Relaxed point defects in ScAgMg6S8 (Fm-3m)

Each is one defect in a periodic cell, named by the atoms that it adds and removes. Nearby atoms may have rearranged, and its site needn't be the most stable one. Unless it was free, the lattice is the bulk crystal's, which may come from another functional.

One S vacancy (Ag4Mg24S31Sc4, charge +2), loosely relaxed in r2SCAN:
63
Lattice="0 10.5082 0 -10.5082 0 0 0 0 10.5082" pbc="T T T"
Ag -5.363 0 0.001
S -2.665 0.001 -0.001
Sc -0.253 0 -0.001
S -10.426 2.499 0
S -5.306 2.66 0
Mg -2.645 2.661 0
Mg -7.878 2.847 0.001
S -7.82 5.256 0.001
Sc -5.245 5.253 0
S -2.692 5.253 0.001
Mg -7.879 7.665 0
S -10.427 8.015 0
S -10.424 0.001 2.495
Mg -10.493 2.634 2.632
S -7.864 2.57 2.569
Mg -5.239 2.64 2.636
S -2.609 2.611 2.613
Mg -7.874 5.254 2.649
S -5.263 5.257 2.558
Mg -2.621 5.255 2.641
Mg -10.493 7.876 2.632
S -7.866 7.942 2.566
Mg -5.24 7.873 2.635
S -2.609 7.901 2.609
S -5.309 0.003 2.658
Mg -2.652 0.002 2.662
S -10.489 5.255 2.681
Mg -7.88 0 2.843
Ag -0.045 0.002 5.248
S -7.821 0 5.252
Sc -5.247 0 5.256
S -2.693 -0.001 5.255
S -5.262 2.556 5.253
Mg -2.621 2.642 5.254
S -10.49 2.686 5.255
Mg -7.874 2.65 5.254
Sc -10.493 5.255 5.252
S -7.92 5.256 5.254
Ag -5.218 5.254 5.254
S -2.54 5.255 5.254
S -10.489 7.826 5.254
Mg -7.873 7.86 5.254
Mg -2.621 7.867 5.253
S -5.263 7.953 5.252
Mg -7.878 0 7.662
Mg -2.643 0.001 7.848
S -10.488 5.254 7.823
S -5.308 0 7.853
Mg -10.494 2.632 7.877
S -7.865 2.567 7.943
Mg -5.24 2.637 7.873
S -2.611 2.613 7.896
Mg -7.871 5.255 7.859
Mg -2.619 5.255 7.867
Mg -10.494 7.877 7.875
S -7.866 7.939 7.94
Mg -5.24 7.872 7.87
S -2.61 7.897 7.896
S -10.424 0.001 8.009
S -5.261 5.256 7.951
Ag -0.04 5.26 10.506
S -5.306 7.847 10.506
Mg -2.648 7.845 10.507

One S vacancy (Ag4Mg24S31Sc4, charge -2, atomic moments summing to 1 μB), loosely relaxed in r2SCAN:
63
Lattice="0 10.5082 0 -10.5082 0 0 0 0 10.5082" pbc="T T T"
S -2.388 -0.001 0.001
S -10.481 2.588 0.002
S -5.21 2.668 -0.001
Ag -10.471 5.241 0
S -7.775 5.255 0
Sc -5.203 5.254 0.002
S -10.494 7.909 0
Mg -7.89 7.856 0.004
S -5.219 7.855 0
Mg -2.612 7.962 0
Sc -10.073 10.492 0.017
Mg -2.613 0 2.546
S -10.496 0 2.601
Mg -10.489 2.608 2.61
Mg -5.247 2.58 2.581
S -2.609 2.645 2.63
Mg -7.847 5.257 2.648
S -5.215 5.254 2.567
Mg -2.602 5.255 2.609
Mg -10.49 7.898 2.61
Mg -5.246 7.925 2.584
S -2.608 7.865 2.643
S -5.219 0.001 2.653
S -7.864 2.691 2.693
S -10.49 5.256 2.702
S -7.867 7.82 2.689
Mg -7.891 10.505 2.652
S -2.66 0.007 5.24
Mg -2.602 2.616 5.248
Ag -10.468 0 5.266
S -7.774 0 5.253
Sc -5.202 -0.001 5.255
Mg -7.847 2.649 5.255
S -5.212 2.564 5.255
S -10.495 2.703 5.256
Sc -10.491 5.254 5.254
S -7.932 5.255 5.253
Ag -5.235 5.254 5.254
S -2.541 5.255 5.254
S -10.49 7.805 5.253
Mg -7.846 7.86 5.252
S -5.214 7.944 5.255
Mg -2.601 7.9 5.254
Mg -7.886 0.002 7.842
S -5.211 0.001 7.841
S -7.869 2.691 7.818
S -10.495 5.252 7.807
S -7.864 7.816 7.817
Mg -10.49 2.607 7.902
Mg -5.249 2.583 7.925
S -2.607 2.641 7.869
Mg -7.848 5.254 7.859
S -5.213 5.253 7.944
Mg -2.603 5.261 7.893
Mg -10.489 7.898 7.9
Mg -5.247 7.927 7.928
S -2.608 7.878 7.864
S -10.484 10.507 7.919
Mg -2.606 0.003 7.965
Ag -7.289 0.013 10.496
Mg -2.605 2.544 10.506
Mg -7.885 2.667 10.507
S -2.66 5.268 10.502

One S vacancy (Ag4Mg24S31Sc4, charge +1, atomic moments summing to 0.4 μB), relaxed in r2SCAN:
63
Lattice="0 10.5082 0 -10.5082 0 0 0 0 10.5082" pbc="T T T"
Sc -0.166 0.001 0
S -5.271 2.641 0
Mg -2.639 2.62 0
Mg -7.852 2.751 0.001
S -7.807 5.253 0
Sc -5.241 5.252 0
S -2.682 5.257 -0.001
Mg -7.851 7.753 -0.001
Mg -2.646 7.89 -0.001
S -10.427 7.994 -0.001
Ag -6.279 10.503 0.005
S -10.425 0.002 2.516
S -5.27 0.002 2.635
Mg -2.646 0.001 2.619
Mg -10.483 2.633 2.629
S -7.858 2.603 2.603
Mg -5.227 2.623 2.622
S -2.597 2.617 2.618
Mg -7.857 5.254 2.638
S -5.237 5.255 2.557
Mg -2.604 5.255 2.632
Mg -10.482 7.878 2.631
S -7.858 7.907 2.601
Mg -5.227 7.887 2.621
S -2.597 7.893 2.616
S -10.479 5.256 2.683
Mg -7.851 0.001 2.755
S -7.811 0 5.256
Sc -5.246 0 5.257
S -2.687 0.001 5.252
Ag -0.026 0.002 5.251
Mg -7.858 2.64 5.255
S -5.239 2.556 5.253
Mg -2.605 2.634 5.254
S -10.48 2.686 5.254
Sc -10.493 5.255 5.254
S -7.922 5.255 5.253
Ag -5.221 5.255 5.254
S -2.541 5.256 5.253
S -10.48 7.824 5.253
Mg -7.859 7.87 5.254
Mg -2.606 7.877 5.253
S -5.239 7.953 5.253
Mg -7.852 0 7.758
S -10.479 5.255 7.824
S -5.271 0 7.87
Mg -2.64 0.001 7.889
Mg -10.483 2.632 7.877
S -7.857 2.601 7.907
Mg -5.229 2.622 7.886
S -2.598 2.619 7.889
Mg -7.857 5.254 7.869
Mg -2.604 5.255 7.874
Mg -10.483 7.879 7.876
S -7.857 7.905 7.906
Mg -5.227 7.886 7.886
S -2.597 7.891 7.891
S -10.424 0.002 7.987
S -5.237 5.255 7.951
S -2.625 0.003 10.506
S -10.427 2.521 10.507
Ag -0.011 5.261 10.507
S -5.27 7.871 10.507

One S vacancy (Ag4Mg24S31Sc4, charge -1, atomic moments summing to 0.5 μB), loosely relaxed in r2SCAN:
63
Lattice="0 10.5082 0 -10.5082 0 0 0 0 10.5082" pbc="T T T"
S -2.411 0.002 -0.001
S -10.443 2.572 -0.001
Ag -10.488 5.238 0.002
S -7.781 5.256 -0.001
S -10.465 7.922 0.004
S -5.253 7.871 0.007
Mg -2.627 7.958 0.001
Sc -10.185 10.494 0.016
Ag -7.108 10.505 0.003
Mg -7.889 7.817 0.066
Mg -2.627 0 2.553
Mg -10.488 2.611 2.612
S -7.862 2.622 2.623
Mg -5.239 2.582 2.582
S -2.604 2.635 2.62
Mg -7.85 5.233 2.643
S -5.225 5.247 2.559
Mg -2.605 5.254 2.615
Mg -10.488 7.885 2.625
Mg -5.239 7.91 2.601
S -2.602 7.876 2.63
S -10.478 10.505 2.59
S -5.25 10.502 2.637
S -10.488 5.247 2.698
S -7.863 7.812 2.696
Mg -7.896 10.443 2.687
S -2.667 0.005 5.244
Mg -7.849 2.643 5.233
S -5.221 2.563 5.243
Mg -2.605 2.62 5.246
S -10.49 2.699 5.246
S -7.781 0.001 5.252
Sc -5.213 0.002 5.253
Sc -10.489 5.254 5.255
S -7.924 5.255 5.254
Ag -5.225 5.256 5.253
S -2.534 5.255 5.253
S -10.488 7.808 5.262
Mg -7.85 7.867 5.276
S -5.223 7.949 5.262
Mg -2.605 7.895 5.254
Ag -10.484 10.507 5.269
Mg -7.874 0.062 7.819
S -7.86 2.694 7.815
S -10.49 5.263 7.812
S -10.453 0.003 7.933
S -5.235 0.011 7.85
Mg -10.483 2.62 7.887
Mg -5.237 2.603 7.904
S -2.598 2.635 7.876
Mg -7.849 5.275 7.866
S -5.222 5.266 7.946
Mg -2.605 5.263 7.888
Mg -10.488 7.899 7.896
S -7.862 7.885 7.886
Mg -5.239 7.929 7.926
S -2.604 7.886 7.876
Mg -2.617 0.006 7.955
Mg -7.87 2.691 10.446
Mg -2.618 2.552 10.503
S -5.239 2.658 10.498
Sc -5.214 5.255 10.506
S -2.668 5.265 10.503

One S vacancy (Ag4Mg24S31Sc4, charge -3, atomic moments summing to 0.5 μB), loosely relaxed in r2SCAN:
63
Lattice="0 10.5082 0 -10.5082 0 0 0 0 10.5082" pbc="T T T"
S -2.394 0 0.001
Ag -10.45 5.244 0
S -7.762 5.251 0
Sc -5.192 5.252 0.004
S -5.191 7.841 0.008
S -0.015 7.903 0.01
Mg -2.609 7.961 0.005
Sc -10.051 10.489 0.02
Mg -7.889 7.903 0.092
Mg -2.609 10.503 2.547
Mg -10.482 2.593 2.596
Mg -5.253 2.563 2.563
S -2.608 2.652 2.632
S -5.212 5.244 2.57
Mg -2.604 5.251 2.603
Mg -10.487 7.894 2.615
Mg -5.245 7.922 2.587
Mg -7.89 10.418 2.604
S -0.02 10.498 2.608
S -7.863 2.684 2.687
S -10.5 5.247 2.706
Mg -7.848 5.225 2.651
S -2.605 7.851 2.655
S -5.189 10.501 2.666
S -7.86 7.751 2.756
S -2.644 0.009 5.234
S -5.21 2.563 5.247
Mg -2.605 2.614 5.242
S -10.507 2.704 5.243
Mg -7.85 2.652 5.225
S -7.761 0.001 5.259
Sc -10.484 5.252 5.255
S -7.934 5.255 5.254
Ag -5.243 5.25 5.258
S -2.538 5.256 5.253
S -10.5 7.8 5.262
Mg -7.847 7.858 5.283
S -5.212 7.939 5.266
Mg -2.603 7.906 5.257
Ag -10.445 10.507 5.264
Sc -5.189 10.505 5.257
S -5.182 0.013 7.829
S -7.872 2.76 7.75
S 0 5.266 7.805
S -7.863 7.822 7.826
S -0.011 0.007 7.91
Mg -7.884 0.088 7.886
Mg -10.491 2.612 7.897
Mg -5.254 2.585 7.925
S -2.607 2.651 7.858
Mg -7.851 5.285 7.858
S -5.211 5.263 7.945
Mg -2.606 5.266 7.896
Mg -10.482 7.914 7.915
Mg -5.253 7.946 7.946
S -2.608 7.875 7.858
Mg -2.605 0.007 7.96
Mg -7.881 2.623 10.42
Ag -7.384 0.014 10.494
Mg -2.604 2.549 10.501
S -0.005 2.597 10.502
S -5.184 2.682 10.497
S -2.646 5.274 10.5

One Ag vacancy (Ag3Mg24S32Sc4, charge -1), loosely relaxed in r2SCAN:
63
Lattice="0 10.5082 0 -10.5082 0 0 0 0 10.5082" pbc="T T T"
Mg -7.871 7.87 0.001
Mg -7.871 -0.001 2.629
S -7.887 2.622 2.615
S -2.622 2.618 2.618
Mg 0 2.634 2.631
S -5.252 5.253 2.585
Mg -10.507 7.871 2.63
S -7.885 7.886 2.622
S -2.621 7.883 2.615
Mg -2.634 10.506 2.631
S 0.001 10.506 2.557
S -5.251 0 2.684
Mg -5.254 2.667 2.665
S -10.504 5.253 2.683
Mg -7.838 5.253 2.666
Mg -2.666 5.251 2.668
Mg -5.255 7.837 2.668
S -2.688 0.001 5.25
S -5.247 2.584 5.249
Mg -7.834 2.668 5.248
S -7.928 5.254 5.249
Sc -0.002 5.251 5.248
S -10.505 7.816 5.248
Mg -2.669 7.837 5.25
Ag -10.506 10.507 5.247
S -7.819 10.506 5.248
S -10.505 2.689 5.251
Mg -2.664 2.669 5.251
S -2.585 5.253 5.252
Mg -7.838 7.838 5.255
S -5.254 7.917 5.251
Sc -5.254 10.504 5.251
S -5.25 0 7.818
Mg -5.255 2.669 7.836
S -10.505 5.251 7.814
Mg -7.834 5.253 7.835
Mg -2.667 5.253 7.836
Mg -5.254 7.837 7.836
Mg -7.87 -0.001 7.866
S -7.889 2.62 7.881
S -2.624 2.62 7.884
Mg -0.001 2.632 7.869
S -5.249 5.254 7.913
S -7.888 7.886 7.888
S -2.622 7.885 7.88
Mg -0.001 7.871 7.868
S -10.503 10.505 7.941
Mg -2.631 10.506 7.87
S -10.504 2.561 10.505
Mg -7.869 2.632 10.503
Mg -2.632 2.633 10.505
S -5.251 2.684 10.506
S -7.82 5.251 10.506
Sc -5.254 5.25 10.501
S -2.688 5.254 10.506
Ag 0.001 5.253 10.501
S -5.251 7.817 10.504
S -10.506 7.945 10.503
Mg -2.633 7.872 10.502
S -7.946 10.506 10.501
Ag -5.253 10.503 10.504
S -2.561 10.506 10.506
Sc 0.001 10.507 10.503

One Sc vacancy (Ag4Mg24S32Sc3, charge -3), loosely relaxed in r2SCAN:
63
Lattice="0 10.5082 0 -10.5082 0 0 0 0 10.5082" pbc="T T T"
Ag -5.25 0.004 0
S -2.642 0.003 -0.001
S -10.506 2.644 -0.001
S -5.249 2.727 0
Ag -10.504 5.254 -0.001
S -7.782 5.259 0
S -2.723 5.252 0.001
S -5.255 7.787 0
S 0.001 7.864 0
Mg -7.958 0.001 2.546
Mg -2.54 0.001 2.542
Mg -10.506 2.551 2.547
Mg -10.507 7.967 2.543
S -10.507 0.003 2.648
S -7.865 2.643 2.635
Mg -5.253 2.601 2.603
S -2.64 2.637 2.64
Mg -7.905 5.256 2.602
S -5.253 5.253 2.563
Mg -2.6 5.254 2.603
S -7.869 7.868 2.641
Mg -5.254 7.907 2.602
S -2.639 7.869 2.637
S -5.258 -0.001 2.723
S 0.001 5.253 2.723
Ag -10.505 0.001 5.254
S -7.782 0.002 5.251
Sc -5.253 0.003 5.252
S -2.722 0 5.257
Mg -7.904 2.603 5.251
S -5.252 2.569 5.254
Mg -2.602 2.604 5.253
S -10.507 2.725 5.251
S -7.941 5.255 5.253
Ag -5.252 5.256 5.251
S -2.565 5.254 5.255
Sc 0.001 5.256 5.251
S -10.507 7.785 5.256
Mg -7.904 7.907 5.254
S -5.252 7.946 5.255
Mg -2.6 7.906 5.252
S -5.248 0.001 7.783
S -10.506 5.258 7.782
S 0.001 0.003 7.86
S -7.867 2.642 7.866
Mg -5.253 2.604 7.905
S -2.638 2.643 7.865
Mg -7.903 5.257 7.906
S -5.25 5.256 7.938
Mg -2.6 5.256 7.906
S -7.866 7.871 7.867
Mg -5.254 7.907 7.906
S -2.641 7.869 7.868
Mg -7.964 0.001 7.962
Mg -2.546 0.003 7.959
Mg 0 2.546 7.963
Mg -10.507 7.963 7.96
S -7.86 0.002 10.506
Mg -7.965 2.543 10.506
Mg -2.546 2.551 10.506
Sc -5.253 5.258 10.505
Mg -7.959 7.962 10.507
Mg -2.542 7.969 10.506

One Sc vacancy (Ag4Mg24S32Sc3, charge -2, atomic moments summing to 0.8 μB), loosely relaxed in r2SCAN:
63
Lattice="0 10.5082 0 -10.5082 0 0 0 0 10.5082" pbc="T T T"
Ag -5.251 0.003 -0.001
Mg -2.559 2.563 0
Sc -5.253 5.256 0
S -0.003 7.844 0.003
Mg -7.946 7.949 -0.001
Mg -2.56 7.949 0.001
S -2.662 10.505 0.002
Mg -7.947 0.001 2.56
Mg -2.557 0 2.56
Mg -10.507 2.561 2.56
S -7.869 2.638 2.636
Mg -5.253 2.614 2.61
S -2.636 2.637 2.637
Mg -7.895 5.255 2.61
S -5.254 5.255 2.565
Mg -2.611 5.254 2.611
S -7.871 7.872 2.637
Mg -5.254 7.897 2.611
S -2.639 7.87 2.639
Mg 0 7.95 2.56
S -5.253 0.002 2.713
S -10.507 5.255 2.709
S -0.002 10.506 2.663
Ag -10.505 0.002 5.253
S -7.79 0.002 5.252
Sc -5.252 0.001 5.254
S -2.715 0.002 5.253
Mg -7.895 2.614 5.253
S -5.251 2.564 5.251
Mg -2.609 2.613 5.254
S -10.507 2.716 5.252
Sc -10.507 5.255 5.253
S -7.942 5.257 5.251
Ag -5.251 5.256 5.252
S -2.563 5.255 5.253
S -10.507 7.795 5.253
Mg -7.896 7.899 5.254
S -5.254 7.948 5.253
Mg -2.61 7.898 5.255
S -10.503 0.006 7.844
S -5.252 0.002 7.795
S -10.507 5.256 7.798
Mg -7.947 0.002 7.945
Mg -2.558 0.002 7.945
Mg -10.506 2.561 7.945
S -7.867 2.641 7.868
Mg -5.252 2.614 7.894
S -2.635 2.639 7.871
Mg -7.894 5.256 7.894
S -5.251 5.257 7.942
Mg -2.61 5.256 7.895
S -7.869 7.873 7.871
Mg -5.253 7.898 7.895
S -2.636 7.873 7.872
Mg -10.507 7.951 7.946
S -7.841 0.006 10.503
Mg -7.946 2.562 10.506
S -10.502 2.667 10.503
S -5.253 2.714 10.506
Ag -10.505 5.256 10.507
S -7.795 5.256 10.506
S -2.71 5.255 10.506
S -5.253 7.798 10.506

One interstitial S atom (Ag4Mg24S33Sc4, charge -2), relaxed in r2SCAN:
65
Lattice="0 10.5082 0 -10.5082 0 0 0 0 10.5082" pbc="T T T"
Ag -5.179 0.023 0.033
S -5.255 2.7 0.011
Ag -0.022 5.199 0.023
Sc -5.294 5.287 0.003
S -2.706 5.252 0.011
Sc -0.119 0.121 0.116
S -1.564 1.524 1.563
S -5.368 5.366 2.536
S -7.888 2.626 2.628
Mg -7.89 5.263 2.597
Mg -10.412 7.802 2.573
S -7.8 7.796 2.612
Mg -5.27 7.883 2.598
S -2.626 7.886 2.623
S -10.167 10.189 2.649
Mg -7.792 10.419 2.568
S -5.265 0.007 2.702
Mg -10.416 2.723 2.731
Mg -5.376 2.71 2.706
S -0.011 5.253 2.704
Mg -2.7 5.378 2.698
Mg -2.752 10.392 2.751
S -3.116 3.123 3.117
Ag -0.038 0.029 5.176
S -7.941 5.242 5.244
Ag -5.217 5.21 5.216
Mg -7.868 7.865 5.233
S -5.244 7.936 5.242
Sc -5.297 0.002 5.294
S -2.707 0.007 5.264
Mg -7.893 2.595 5.267
S -0.01 2.703 5.255
Sc -0.005 5.291 5.293
S -10.47 7.809 5.256
Mg -2.599 7.883 5.268
S -7.813 10.469 5.257
S -5.373 2.53 5.372
Mg -2.708 2.711 5.375
S -2.536 5.366 5.367
Mg -10.42 2.569 7.802
S -7.805 2.612 7.804
S -10.468 5.255 7.812
S -7.851 7.845 7.85
S -2.615 7.797 7.798
Mg -2.57 10.416 7.789
S -5.26 10.468 7.811
Mg -5.269 2.593 7.892
S -2.631 2.627 7.884
Mg -7.866 5.23 7.865
S -5.245 5.241 7.938
Mg -2.598 5.264 7.889
Mg -10.478 7.881 7.882
Mg -5.235 7.864 7.866
S -10.468 10.466 7.898
Mg -7.882 10.476 7.881
S -10.196 2.652 10.188
S -2.65 10.191 10.165
Mg -7.807 2.57 10.421
Mg -2.726 2.72 10.408
Mg -2.575 7.803 10.41
S -7.812 5.254 10.468
S -5.258 7.807 10.47
S -10.476 7.909 10.474
Mg -7.884 7.882 10.477
S -7.903 10.468 10.468

One interstitial S atom (Ag4Mg24S33Sc4, charge -1, atomic moments summing to 0.6 μB), loosely relaxed in r2SCAN:
65
Lattice="0 10.5082 0 -10.5082 0 0 0 0 10.5082" pbc="T T T"
S -5.225 2.686 0.004
S -2.685 5.221 0.005
Sc -5.267 5.266 0.005
Ag -5.228 10.501 -0.001
Sc -0.089 0.087 0.087
S -1.902 1.878 1.902
S -5.378 5.372 2.53
Mg -10.293 2.622 2.625
S -7.852 2.609 2.606
Mg -5.405 2.62 2.62
Mg -7.891 5.274 2.605
Mg -2.609 5.41 2.607
Mg -10.414 7.829 2.585
S -7.839 7.835 2.602
Mg -5.28 7.883 2.605
S -2.608 7.852 2.606
S -10.291 10.304 2.602
Mg -2.644 10.283 2.642
Mg -7.823 10.415 2.587
S -5.227 0.001 2.69
S -0.006 5.221 2.683
S -3.187 3.198 3.185
S -2.694 0.001 5.226
Ag -0.009 0 5.224
S -0.006 2.688 5.223
S -7.938 5.239 5.245
Ag -5.202 5.191 5.201
S -10.474 7.805 5.242
Mg -7.863 7.855 5.237
S -5.245 7.937 5.243
S -7.81 10.465 5.245
Sc -5.274 0.005 5.271
Mg -7.891 2.597 5.274
Sc -0.006 5.268 5.266
Mg -2.607 7.884 5.279
S -5.377 2.523 5.376
Mg -2.622 2.621 5.403
S -2.53 5.372 5.377
Mg -10.415 2.583 7.826
S -7.838 2.599 7.837
S -10.474 5.238 7.803
S -2.603 7.836 7.838
Mg -2.589 10.416 7.822
S -5.246 10.465 7.808
Mg -5.275 2.596 7.889
S -2.607 2.609 7.851
Mg -7.862 5.233 7.861
S -5.247 5.238 7.936
Mg -2.606 5.274 7.89
Mg -10.472 7.877 7.879
S -7.854 7.851 7.853
Mg -5.238 7.854 7.861
S -10.481 10.479 7.92
Mg -7.88 10.469 7.878
S -10.304 2.603 10.301
Mg -2.626 2.621 10.292
S -2.604 10.306 10.291
Mg -7.828 2.584 10.414
Mg -2.588 7.83 10.413
Ag -10.5 5.236 10.497
S -7.804 5.238 10.473
S -5.243 7.803 10.472
S -10.485 7.923 10.483
Mg -7.88 7.877 10.471
S -7.923 10.48 10.481

One interstitial Ag atom (Ag5Mg24S32Sc4, charge +1), loosely relaxed in r2SCAN:
65
Lattice="0 10.5082 0 -10.5082 0 0 0 0 10.5082" pbc="T T T"
S -2.562 0.001 0.001
S -0.001 2.56 -0.001
S 0.001 7.946 0.001
Mg -5.081 2.393 2.398
Mg -8.113 5.426 2.402
S -5.133 5.374 2.505
S -7.961 2.546 2.562
S -2.619 2.608 2.609
Mg -0.025 2.61 2.615
Mg -2.598 5.263 2.596
S -7.9 7.89 2.611
Mg -5.245 7.909 2.596
S -2.616 7.892 2.624
Mg -0.033 7.915 2.625
Mg -7.898 10.483 2.615
Mg -2.592 10.474 2.626
S -0.002 10.506 2.562
S -0.032 5.251 2.687
S -5.257 10.476 2.687
Ag -6.494 4.009 3.983
S -2.518 5.221 5.219
Mg -2.608 7.9 5.241
S -5.288 7.991 5.218
Mg -2.606 2.597 5.264
S -0.034 2.684 5.257
Sc -0.007 5.262 5.266
S -0.015 7.813 5.251
Mg -7.911 7.903 5.264
S -7.823 10.476 5.258
Sc -5.245 10.502 5.267
S -2.694 10.492 5.251
Ag -0.025 10.482 5.257
Mg -8.106 2.405 5.416
S -5.152 2.507 5.367
S -8.001 5.354 5.365
Ag -4.959 5.55 5.561
S -0.015 5.252 7.818
S -5.256 10.492 7.819
S -7.902 2.607 7.891
Mg -5.25 2.595 7.91
S -2.619 2.627 7.89
Mg -0.033 2.623 7.915
Mg -2.607 5.242 7.899
Mg -7.912 5.257 7.91
S -7.882 7.887 7.89
Mg -5.266 7.901 7.899
S -2.648 7.86 7.863
Mg -0.009 7.883 7.884
Mg -7.885 10.475 7.915
Mg -2.625 10.499 7.884
S -0.002 10.506 7.946
S -5.294 5.214 7.994
Mg -7.898 2.61 10.488
Mg -2.593 2.626 10.474
S -5.258 2.689 10.482
S -7.819 5.25 10.483
Sc -5.239 5.27 10.503
S -2.688 5.253 10.489
Ag -0.021 5.257 10.485
S -5.255 7.82 10.489
Mg -7.883 7.914 10.475
Mg -2.622 7.886 10.499
S -7.948 10.507 10.507
Ag -5.251 10.487 10.486
Sc -0.004 10.503 10.504

One interstitial Mg atom (Ag4Mg25S32Sc4, charge +2), relaxed in r2SCAN:
65
Lattice="0 10.5082 0 -10.5082 0 0 0 0 10.5082" pbc="T T T"
S -2.755 5.212 0.004
Mg -7.968 7.842 0
S -5.295 7.753 0.004
Mg -5.305 2.533 2.537
Mg -7.974 5.205 2.536
Mg -0.003 7.845 2.544
Mg -2.663 10.505 2.544
S -0.046 10.462 2.532
S -7.924 2.585 2.586
S -2.674 2.585 2.582
Mg -0.039 2.569 2.569
S -5.302 5.203 2.572
Mg -2.636 5.202 2.556
S -0.04 5.208 2.647
S -7.924 7.834 2.582
S -2.662 7.845 2.564
Mg -5.306 7.871 2.555
Mg -7.938 10.47 2.57
S -5.299 10.468 2.647
Mg -5.49 5.016 5.016
Mg -2.414 8.092 5.012
S -2.619 5.121 5.112
S -5.389 7.892 5.107
S -2.752 0.005 5.21
Mg -7.974 2.534 5.205
S -5.3 2.57 5.203
Mg -2.635 2.561 5.196
S -0.038 2.651 5.211
S -7.937 5.207 5.203
Sc -0.032 5.188 5.184
S -10.501 7.756 5.21
Mg -7.947 7.872 5.196
S -7.857 10.47 5.211
Sc -5.32 10.476 5.184
Ag -0.029 10.479 5.213
Ag -3.968 6.548 6.591
S -5.294 0.008 7.754
Mg -0.002 2.539 7.844
S -7.928 2.58 7.832
S -2.663 2.563 7.843
S -10.499 5.213 7.754
S -7.945 7.845 7.844
Mg -7.969 10.507 7.844
Mg -5.311 2.552 7.874
S -5.417 5.09 7.897
Mg -7.955 5.197 7.874
Mg -0.007 7.862 7.859
S -2.548 7.959 7.941
Mg -2.645 10.501 7.859
S -0.038 10.47 7.895
Mg -2.4 4.998 8.102
Mg -5.513 8.111 8.106
Mg -2.665 2.541 10.507
S -0.048 2.53 10.461
Mg -7.94 2.568 10.472
S -5.298 2.646 10.474
S -7.862 5.209 10.473
Sc -5.325 5.183 10.479
Ag -0.032 5.211 10.479
Mg -2.644 7.863 10.496
S -0.037 7.896 10.471
S -7.977 10.459 10.461
Ag -5.296 10.476 10.479
S -2.612 10.471 10.472
Sc -0.038 10.47 10.471

One interstitial Sc atom (Ag4Mg24S32Sc5, charge +3), loosely relaxed in r2SCAN:
65
Lattice="0 10.5082 0 -10.5082 0 0 0 0 10.5082" pbc="T T T"
S -10.444 2.591 0.041
S -7.725 5.247 0.044
Ag -10.466 5.278 0.037
S -2.642 5.306 0.043
S -10.485 8.019 0.045
Sc -10.422 0.067 0.071
S -2.555 0.061 0.066
Mg -7.876 2.722 0.057
S -5.175 2.668 0.066
Mg -2.487 2.753 0.058
Sc -5.166 5.315 0.069
S -5.092 7.941 0.143
Mg -2.508 7.873 0.056
S -7.794 0.148 0.151
Sc -5.043 0.189 0.191
Mg -8.105 7.628 0.267
S -10.444 0.039 2.596
S -5.19 5.301 2.595
Mg -7.876 0.049 2.724
S -5.169 0.067 2.676
Mg -2.49 0.055 2.749
Mg -10.446 2.686 2.69
S -7.801 2.658 2.662
Mg -5.176 2.748 2.747
S -2.562 2.671 2.668
Mg -7.83 5.245 2.712
S -10.44 5.298 2.721
Mg -2.542 5.294 2.689
Mg -10.495 7.908 2.711
S -7.811 7.926 2.681
Mg -5.182 7.869 2.728
S -2.577 7.94 2.659
Mg -7.829 2.709 5.247
Mg -7.856 7.88 5.239
Mg -2.524 7.91 5.248
Ag -10.458 0.035 5.282
S -7.72 0.037 5.25
S -2.636 0.042 5.302
Sc -5.161 0.069 5.317
S -5.189 2.594 5.299
S -10.442 2.722 5.302
Mg -2.541 2.687 5.294
Sc -10.447 5.293 5.293
S -7.877 5.269 5.272
Ag -5.195 5.284 5.283
S -2.508 5.295 5.3
S -10.469 7.863 5.273
S -5.193 8.019 5.26
Mg -8.115 0.278 7.624
Mg -4.963 7.638 7.643
S -8.008 7.735 7.751
Mg -2.507 0.053 7.869
S -5.081 0.155 7.946
Mg -10.492 2.708 7.911
S -7.808 2.682 7.93
Mg -5.176 2.73 7.866
S -2.571 2.658 7.944
Mg -7.854 5.232 7.889
Mg -2.523 5.247 7.911
S -10.47 5.268 7.865
S -2.554 7.926 7.928
Mg -0.003 7.884 7.89
S -10.489 0.038 8.021
S -5.192 5.255 8.019
Ag -6.651 9.11 9.085

One interstitial Sc atom (Ag4Mg24S32Sc5, charge +2, atomic moments summing to 0.7 μB), relaxed in r2SCAN:
65
Lattice="0 10.5082 0 -10.5082 0 0 0 0 10.5082" pbc="T T T"
S -10.455 2.615 0.042
Ag -10.451 5.289 0.037
S -7.735 5.255 0.045
S -2.617 5.288 0.043
S -10.485 8.006 0.045
Sc -10.433 0.074 0.076
S -2.526 0.05 0.058
S -7.847 0.151 0.145
Mg -7.869 2.712 0.062
S -5.183 2.706 0.058
Mg -2.513 2.722 0.064
Sc -5.159 5.308 0.075
S -5.086 7.893 0.142
Mg -2.522 7.873 0.062
Sc -5.071 0.161 0.159
Mg -8.085 7.654 0.276
S -10.45 0.04 2.618
S -5.193 5.293 2.617
Mg -7.869 0.058 2.71
S -5.18 0.053 2.705
Mg -2.509 0.058 2.724
Mg -10.448 2.682 2.683
S -7.809 2.665 2.669
Mg -5.175 2.726 2.724
S -2.561 2.67 2.677
Mg -7.826 5.248 2.709
S -10.441 5.3 2.719
Mg -2.548 5.292 2.683
Mg -10.492 7.915 2.708
S -7.814 7.925 2.7
Mg -5.175 7.873 2.711
S -2.569 7.931 2.668
Mg -7.826 2.711 5.248
Mg -7.848 7.892 5.25
Mg -2.521 7.915 5.249
Ag -10.452 0.036 5.289
S -7.732 0.045 5.254
S -2.619 0.039 5.294
Sc -5.158 0.073 5.309
S -5.194 2.612 5.293
S -10.441 2.717 5.301
Mg -2.547 2.683 5.296
Sc -10.453 5.286 5.288
S -7.879 5.276 5.277
Ag -5.196 5.288 5.288
S -2.514 5.299 5.301
S -10.465 7.86 5.276
S -5.187 8.008 5.256
Mg -8.101 0.285 7.647
Mg -4.95 7.644 7.654
S -8.002 7.738 7.752
Mg -2.52 0.056 7.878
S -5.079 0.154 7.9
Mg -10.496 2.711 7.92
S -7.817 2.699 7.925
Mg -5.176 2.714 7.877
S -2.569 2.663 7.933
Mg -7.848 5.243 7.898
Mg -2.521 5.246 7.919
S -10.465 5.275 7.862
Mg -10.497 7.893 7.898
S -2.533 7.922 7.925
S -10.492 0.044 8.007
S -5.187 5.25 8.007
Ag -6.643 9.106 9.079
